Relaxed crystal structures

H2SeO2Cl2 (P1), relaxed in r2SCAN+D4:
{"group": "P1", "cell": {"a": 6.483, "b": 5.28, "c": 4.361, "alpha": 94.09, "beta": 110.18, "gamma": 115.39}, "sites": [["Se", "1a", 0, 0, 0], ["O", "1a", 0.0564, 0.0571, 0.3924], ["Cl", "1a", 0.5606, 0.7779, 0.7505], ["Cl", "1a", 0.0008, 0.5812, 0.8686], ["O", "1a", 0.4437, 0.2315, 0.1218], ["H", "1a", 0.4743, 0.3864, 1.0072], ["H", "1a", 0.4741, 0.0948, 1.0078]]}

CH3SeCl3 (P-1), relaxed in r2SCAN+D4:
{"group": "P-1", "cell": {"a": 6.443, "b": 6.308, "c": 7.922, "alpha": 103.52, "beta": 105.8, "gamma": 102.26}, "sites": [["Se", "2i", 0.1034, 0.8225, 0.1561], ["Cl", "2i", 0.192, 0.9544, 0.8833], ["Cl", "2i", 0.3592, 0.621, 0.1587], ["Cl", "2i", 1.0028, 0.7112, 0.3792], ["C", "2i", 0.3333, 0.1058, 0.3216], ["H", "2i", 0.2668, 0.2435, 0.2951], ["H", "2i", 0.4838, 0.1072, 0.2846], ["H", "2i", 0.3553, 0.101, 0.4612]]}

OH2SeCl2 (P1), relaxed in r2SCAN+D4:
{"group": "P1", "cell": {"a": 6.592, "b": 5.066, "c": 3.923, "alpha": 88.84, "beta": 114.3, "gamma": 113.29}, "sites": [["Se", "1a", 0, 0, 0], ["Cl", "1a", 0.5884, 0.8013, 0.8207], ["Cl", "1a", 0.0074, 0.5951, 0.8329], ["O", "1a", 0.4288, 0.2196, 0.1896], ["H", "1a", 0.4751, 0.3944, 0.0787], ["H", "1a", 0.477, 0.0904, 0.0937]]}

OH2SeCl4 (P1), relaxed in r2SCAN+D4:
{"group": "P1", "cell": {"a": 6.471, "b": 6.74, "c": 5.355, "alpha": 60.25, "beta": 55.84, "gamma": 73.49}, "sites": [["Se", "1a", 0, 0, 0], ["Cl", "1a", -0.1015, -0.1101, 0.5116], ["Cl", "1a", 0.735, 0.2789, -0.0467], ["Cl", "1a", 0.3056, 0.2318, 0.7737], ["Cl", "1a", 0.6577, 0.7163, 0.2576], ["O", "1a", 0.3027, 0.6846, 1.0121], ["H", "1a", 0.4096, 0.7038, 1.0732], ["H", "1a", 0.4128, 0.6985, 0.7843]]}

OH2SeCl4 (P1), relaxed in r2SCAN+D4:
{"group": "P1", "cell": {"a": 7.923, "b": 5.352, "c": 5.623, "alpha": 72.26, "beta": 50.95, "gamma": 92.06}, "sites": [["Se", "1a", 0, 0, 0], ["Cl", "1a", 0.2827, 0.368, 0.3728], ["Cl", "1a", 0.7202, 0.0329, 0.0174], ["Cl", "1a", 0.1094, 0.7, 0.7874], ["Cl", "1a", 0.7694, 0.6891, 0.5378], ["O", "1a", 0.3161, 1.0006, 0.9841], ["H", "1a", 0.3024, 1.1046, 1.1081], ["H", "1a", 0.2972, 0.8136, 1.1099]]}

H4SeO3Cl2 (P1), relaxed in r2SCAN+D4:
{"group": "P1", "cell": {"a": 8.406, "b": 5.319, "c": 4.351, "alpha": 105.27, "beta": 67.67, "gamma": 112.18}, "sites": [["Se", "1a", 0, 0, 0], ["O", "1a", 0.0521, 0.0378, 0.3308], ["Cl", "1a", 0.6811, 0.9373, 0.27], ["Cl", "1a", -0.0466, 0.5555, 0.7926], ["O", "1a", 0.2901, 0.0606, 0.6951], ["H", "1a", 0.3658, 0.1604, 0.8432], ["H", "1a", 0.3387, 0.1546, 0.4967], ["O", "1a", 0.4857, 0.2951, 0.1183], ["H", "1a", 0.5443, 0.4925, 0.148], ["H", "1a", 0.5816, 0.2155, 0.0607]]}

H4SeO3I2 (P1), relaxed in r2SCAN+D4:
{"group": "P1", "cell": {"a": 9.932, "b": 6.463, "c": 4.529, "alpha": 108.53, "beta": 47.98, "gamma": 120.17}, "sites": [["Se", "1a", 0, 0, 0], ["O", "1a", 0.0274, 0.05, 0.3347], ["I", "1a", 0.6073, 0.8919, 0.466], ["I", "1a", 0.9857, 0.5638, 0.7447], ["O", "1a", 0.35, 0.1488, 0.5039], ["H", "1a", 0.4088, 0.2526, 0.6351], ["H", "1a", 0.4014, 0.2454, 0.2939], ["O", "1a", 0.5176, 0.4062, -0.1262], ["H", "1a", 0.534, 0.5715, -0.0719], ["H", "1a", 0.6513, 0.4142, 0.6906]]}

O2H4SeBr2 (P1), relaxed in r2SCAN+D4:
{"group": "P1", "cell": {"a": 7.922, "b": 5.089, "c": 4.199, "alpha": 91.66, "beta": 73.11, "gamma": 102.37}, "sites": [["Se", "1a", 0, 0, 0], ["Br", "1a", 0.6888, 0.9258, 0.3567], ["Br", "1a", 0.9888, 0.5434, 0.8314], ["O", "1a", 0.2992, 0.0868, 0.6812], ["H", "1a", 0.3686, 0.1985, 0.8151], ["H", "1a", 0.3308, 0.1888, 0.4709], ["O", "1a", 0.4839, 0.3542, 0.0769], ["H", "1a", 0.5287, 0.5466, 0.0828], ["H", "1a", 0.5862, 0.2759, 0.0706]]}

O2H4SeBr2 (P1), relaxed in r2SCAN+rVV10:
{"group": "P1", "cell": {"a": 7.817, "b": 5.056, "c": 4.118, "alpha": 90.92, "beta": 73.95, "gamma": 101.69}, "sites": [["Se", "1a", 0, 0, 0], ["Br", "1a", 0.6881, 0.927, 0.3627], ["Br", "1a", 0.9877, 0.5391, 0.8293], ["O", "1a", 0.2977, 0.0826, 0.6723], ["H", "1a", 0.3688, 0.1977, 0.8052], ["H", "1a", 0.3257, 0.1853, 0.4584], ["O", "1a", 0.4831, 0.3613, 0.0659], ["H", "1a", 0.5239, 0.5555, 0.0687], ["H", "1a", 0.5888, 0.2877, 0.0651]]}

OH2SeCl2 (P1), relaxed in r2SCAN+rVV10:
{"group": "P1", "cell": {"a": 6.572, "b": 5.035, "c": 3.856, "alpha": 88.94, "beta": 115.4, "gamma": 112.83}, "sites": [["Se", "1a", 0, 0, 0], ["Cl", "1a", 0.5848, 0.7978, 0.8188], ["Cl", "1a", 0.0056, 0.5905, 0.8282], ["O", "1a", 0.4268, 0.2176, 0.1883], ["H", "1a", 0.4716, 0.3936, 0.0764], ["H", "1a", 0.4741, 0.0872, 0.088]]}

OH2SeCl2 (P-1), relaxed in r2SCAN+D4:
{"group": "P-1", "cell": {"a": 7.467, "b": 7.817, "c": 4.47, "alpha": 85.56, "beta": 56.11, "gamma": 91.72}, "sites": [["Se", "2i", 0.1776, 0.8083, 1.353], ["Cl", "2i", 0.8604, 0.8349, -0.0961], ["Cl", "2i", 0.2397, 0.5584, 0.5282], ["O", "2i", 0.4815, 0.8021, 0.7784], ["H", "2i", 0.6089, 0.7862, 0.7833], ["H", "2i", 0.4558, 0.7026, 0.6862]]}
